Relaxed structures: Fm-3m LiCl(100) on Pm-3m CsPbCl3(100)

5 cells of LiCl(100) on 2 of CsPbCl3(100), with [031] along [011]; the film is strained by −1.0% and −1.0% in the plane and +0.9% along its normal. The learned potential PET-MAD placed the film on the substrate, for up to three pairs of terminations. DFT then relaxed up to 6 Å on each side of the interface, with the rest of the substrate held and the rest of the film rigid, and the same atoms of each slab alone.

The interface (64 Cl, 8 Cs, 40 Li and 8 Pb atoms), relaxed in r2SCAN+rVV10:
120
Lattice="5.6251 5.6251 0 -5.6251 5.6251 0 0 0 53.76" pbc="T T F"
Cl 2.775 2.801 6.547
Cl 2.775 8.427 6.547
Cs -0.008 5.624 7.091
Cs 5.617 5.624 7.091
Pb 2.801 2.815 9.317
Pb 2.801 8.44 9.317
Cl -0.008 2.798 9.455
Cl -2.832 5.627 9.451
Cl 2.793 5.627 9.451
Cl -0.008 8.424 9.455
Cs 0 0 12.242
Cl -2.813 2.813 12.242
Cl 2.813 2.813 12.242
Cs 0 5.625 12.242
Pb -2.813 2.813 15.055
Cl 0 2.813 15.055
Pb 2.813 2.813 15.055
Cl -2.813 5.625 15.055
Cl 2.813 5.625 15.055
Cl 0 8.438 15.055
Cs 0 0 17.867
Cl -2.813 2.813 17.867
Cl 2.813 2.813 17.867
Cs 0 5.625 17.867
Pb -2.813 2.813 20.68
Cl 0 2.813 20.68
Pb 2.813 2.813 20.68
Cl -2.813 5.625 20.68
Cl 2.813 5.625 20.68
Cl 0 8.438 20.68
Cs -0.004 5.76 23.438
Cs -0.005 11.133 23.417
Cl -2.4 8.386 23.525
Cl 2.381 8.489 23.518
Cl -0.008 2.825 25.291
Cl 2.83 5.625 25.667
Cl -2.857 5.623 25.819
Pb -2.73 2.801 26.149
Pb 2.718 2.815 26.157
Cl -0.012 8.377 26.398
Li -0.032 8.359 28.849
Cl -0.041 2.736 29.155
Cl -3.376 3.844 29.215
Cl 4.445 4.986 29.224
Cl 1.101 6.103 29.225
Cl -2.322 7.26 29.215
Li -1.139 5.022 29.344
Li -4.562 6.083 29.327
Li 2.188 3.924 29.493
Li 3.355 7.161 29.481
Li -0.041 2.733 31.787
Li -3.444 3.847 31.791
Li 4.496 4.943 31.771
Cl -1.17 4.981 31.809
Cl -4.533 6.116 31.804
Li 1.053 6.153 31.773
Li -2.259 7.251 31.788
Cl -0.038 8.361 31.824
Cl 2.199 3.865 31.858
Cl 3.347 7.231 31.853
Cl -0.038 2.736 34.376
Cl -3.413 3.861 34.376
Li 2.212 3.861 34.376
Li -1.163 4.986 34.376
Cl 4.462 4.986 34.376
Li -4.538 6.111 34.376
Cl 1.087 6.111 34.376
Cl -2.288 7.236 34.376
Li 3.337 7.236 34.376
Li -0.038 8.361 34.376
Li -0.038 2.736 36.94
Li -3.413 3.861 36.94
Cl 2.212 3.861 36.94
Cl -1.163 4.986 36.94
Li 4.462 4.986 36.94
Cl -4.538 6.111 36.94
Li 1.087 6.111 36.94
Li -2.288 7.236 36.94
Cl 3.337 7.236 36.94
Cl -0.038 8.361 36.94
Cl -0.038 2.736 39.505
Cl -3.413 3.861 39.505
Li 2.212 3.861 39.505
Li -1.163 4.986 39.505
Cl 4.462 4.986 39.505
Li -4.538 6.111 39.505
Cl 1.087 6.111 39.505
Cl -2.288 7.236 39.505
Li 3.337 7.236 39.505
Li -0.038 8.361 39.505
Li -0.038 2.736 42.069
Li -3.413 3.861 42.069
Cl 2.212 3.861 42.069
Cl -1.163 4.986 42.069
Li 4.462 4.986 42.069
Cl -4.538 6.111 42.069
Li 1.087 6.111 42.069
Li -2.288 7.236 42.069
Cl 3.337 7.236 42.069
Cl -0.038 8.361 42.069
Cl -0.039 2.735 44.605
Cl -3.414 3.86 44.605
Cl 4.462 4.985 44.605
Cl 1.087 6.11 44.605
Cl -2.289 7.235 44.605
Li 2.22 3.867 44.672
Li -1.155 4.992 44.672
Li -4.53 6.117 44.672
Li 3.345 7.242 44.672
Li -0.03 8.367 44.672
Li -0.035 2.74 47.046
Li -3.411 3.865 47.046
Li 4.465 4.99 47.046
Li 1.089 6.115 47.046
Li -2.286 7.24 47.046
Cl 2.214 3.861 47.225
Cl -1.161 4.986 47.225
Cl -4.536 6.111 47.225
Cl 3.339 7.236 47.225
Cl -0.036 8.361 47.225

The strained slab of Fm-3m LiCl(100) alone (40 Cl and 40 Li atoms), relaxed in r2SCAN+rVV10:
80
Lattice="5.6251 5.6251 0 -5.6251 5.6251 0 0 0 32" pbc="T T F"
Cl 2.607 3.218 6.993
Cl -0.768 4.343 6.995
Cl -4.145 5.468 6.996
Cl 3.732 6.593 6.995
Cl 0.356 7.716 6.996
Li 0.354 2.098 7.183
Li -3.018 3.221 7.189
Li 1.485 5.475 7.183
Li -1.896 6.594 7.184
Li -0.769 9.97 7.183
Li 2.606 3.221 9.534
Li -0.769 4.347 9.536
Li -4.143 5.473 9.535
Li 3.732 6.596 9.541
Li 0.355 7.722 9.537
Cl 0.357 2.092 9.616
Cl -3.018 3.218 9.619
Cl 1.48 5.467 9.616
Cl -1.893 6.594 9.616
Cl -0.77 9.969 9.616
Li 0.356 2.093 12.158
Li -3.019 3.218 12.158
Cl 2.606 3.218 12.158
Cl -0.769 4.343 12.158
Cl -4.144 5.468 12.158
Li 1.481 5.468 12.158
Li -1.894 6.593 12.158
Cl 3.731 6.593 12.158
Cl 0.356 7.719 12.158
Li -0.769 9.969 12.158
Cl 0.356 2.093 14.722
Cl -3.019 3.218 14.722
Li 2.606 3.218 14.722
Li -0.769 4.343 14.722
Li -4.144 5.468 14.722
Cl 1.481 5.468 14.722
Cl -1.894 6.593 14.722
Li 3.731 6.593 14.722
Li 0.356 7.719 14.722
Cl -0.769 9.969 14.722
Li 0.356 2.093 17.286
Li -3.019 3.218 17.286
Cl 2.606 3.218 17.286
Cl -0.769 4.343 17.286
Cl -4.144 5.468 17.286
Li 1.481 5.468 17.286
Li -1.894 6.593 17.286
Cl 3.731 6.593 17.286
Cl 0.356 7.719 17.286
Li -0.769 9.969 17.286
Cl 0.356 2.093 19.85
Cl -3.019 3.218 19.85
Li 2.606 3.218 19.85
Li -0.769 4.343 19.85
Li -4.144 5.468 19.85
Cl 1.481 5.468 19.85
Cl -1.894 6.593 19.85
Li 3.731 6.593 19.85
Li 0.356 7.719 19.85
Cl -0.769 9.969 19.85
Cl 2.606 3.218 22.386
Cl -0.77 4.343 22.386
Cl -4.145 5.468 22.386
Cl 3.731 6.593 22.386
Cl 0.356 7.718 22.386
Li 0.364 2.1 22.454
Li -3.011 3.225 22.454
Li 1.489 5.475 22.454
Li -1.886 6.6 22.454
Li -0.761 9.975 22.454
Li 2.609 3.223 24.828
Li -0.766 4.348 24.828
Li -4.141 5.473 24.828
Li 3.734 6.598 24.828
Li 0.359 7.723 24.828
Cl 0.358 2.093 25.007
Cl -3.017 3.218 25.007
Cl 1.483 5.468 25.007
Cl -1.892 6.593 25.007
Cl -0.767 9.969 25.007

The interface (64 Cl, 8 Cs, 40 Li and 8 Pb atoms), relaxed in r2SCAN+rVV10:
120
Lattice="5.6251 5.6251 0 -5.6251 5.6251 0 0 0 53.76" pbc="T T F"
Pb 2.801 2.806 6.536
Pb 2.801 8.431 6.536
Cl -0.003 2.8 6.93
Cl -2.82 5.62 6.93
Cl 2.805 5.62 6.93
Cl -0.003 8.426 6.93
Cl -2.815 8.428 9.211
Cl 2.81 8.428 9.211
Cs -0.002 5.618 9.258
Cs -0.002 11.243 9.258
Pb -2.813 2.813 12.082
Cl 0 2.813 12.082
Pb 2.813 2.813 12.082
Cl -2.813 5.625 12.082
Cl 2.813 5.625 12.082
Cl 0 8.438 12.082
Cs 0 0 14.895
Cl -2.813 2.813 14.895
Cl 2.813 2.813 14.895
Cs 0 5.625 14.895
Pb -2.813 2.813 17.707
Cl 0 2.813 17.707
Pb 2.813 2.813 17.707
Cl -2.813 5.625 17.707
Cl 2.813 5.625 17.707
Cl 0 8.438 17.707
Cs 0 0 20.52
Cl -2.813 2.813 20.52
Cl 2.813 2.813 20.52
Cs 0 5.625 20.52
Cl -3.166 5.655 23.041
Cl 0.09 8.072 23.152
Pb -2.735 2.877 23.366
Pb -2.709 8.431 23.4
Cl 0.08 3.281 23.467
Cl 3.286 5.673 23.502
Cs -5.345 5.744 25.776
Cs 0.255 5.851 25.84
Cl -2.53 7.9 26.125
Cl -3.018 3.099 26.248
Li -2.992 3.208 28.649
Cl -0.736 4.388 29.1
Cl -4.172 5.512 29.135
Cl 3.753 6.568 29.119
Cl 0.328 7.722 29.13
Li -1.958 6.68 29.286
Li 0.354 2.151 29.426
Cl 2.571 3.286 29.358
Li -0.798 9.943 29.439
Li 1.508 5.505 29.49
Li -0.829 4.356 31.742
Li -4.117 5.45 31.742
Cl 0.333 2.111 31.826
Cl -3.024 3.237 31.785
Li 2.598 3.233 31.813
Cl -1.895 6.609 31.789
Li 3.71 6.657 31.766
Li 0.38 7.762 31.752
Cl -0.763 10 31.833
Cl 1.462 5.508 31.852
Li 0.348 2.117 34.366
Li -3.027 3.243 34.366
Cl 2.598 3.243 34.366
Cl -0.777 4.367 34.366
Cl -4.152 5.492 34.366
Li 1.473 5.492 34.366
Li -1.902 6.618 34.366
Cl 3.723 6.618 34.366
Cl 0.348 7.743 34.366
Li -0.777 9.993 34.366
Cl 0.348 2.117 36.93
Cl -3.027 3.243 36.93
Li 2.598 3.243 36.93
Li -0.777 4.367 36.93
Li -4.152 5.492 36.93
Cl 1.473 5.492 36.93
Cl -1.902 6.618 36.93
Li 3.723 6.618 36.93
Li 0.348 7.743 36.93
Cl -0.777 9.993 36.93
Li 0.348 2.117 39.495
Li -3.027 3.243 39.495
Cl 2.598 3.243 39.495
Cl -0.777 4.367 39.495
Cl -4.152 5.492 39.495
Li 1.473 5.492 39.495
Li -1.902 6.618 39.495
Cl 3.723 6.618 39.495
Cl 0.348 7.743 39.495
Li -0.777 9.993 39.495
Cl 0.348 2.117 42.059
Cl -3.027 3.243 42.059
Li 2.598 3.243 42.059
Li -0.777 4.367 42.059
Li -4.152 5.492 42.059
Cl 1.473 5.492 42.059
Cl -1.902 6.618 42.059
Li 3.723 6.618 42.059
Li 0.348 7.743 42.059
Cl -0.777 9.993 42.059
Cl 2.598 3.242 44.595
Cl -0.777 4.367 44.595
Cl -4.152 5.492 44.595
Cl 3.723 6.617 44.595
Cl 0.348 7.742 44.595
Li 0.356 2.124 44.662
Li -3.019 3.249 44.662
Li 1.481 5.499 44.662
Li -1.894 6.624 44.662
Li -0.769 9.999 44.662
Li 2.601 3.247 47.036
Li -0.774 4.372 47.036
Li -4.149 5.497 47.036
Li 3.726 6.622 47.036
Li 0.351 7.747 47.036
Cl 0.35 2.117 47.215
Cl -3.025 3.242 47.215
Cl 1.475 5.493 47.215
Cl -1.9 6.617 47.215
Cl -0.775 9.993 47.215
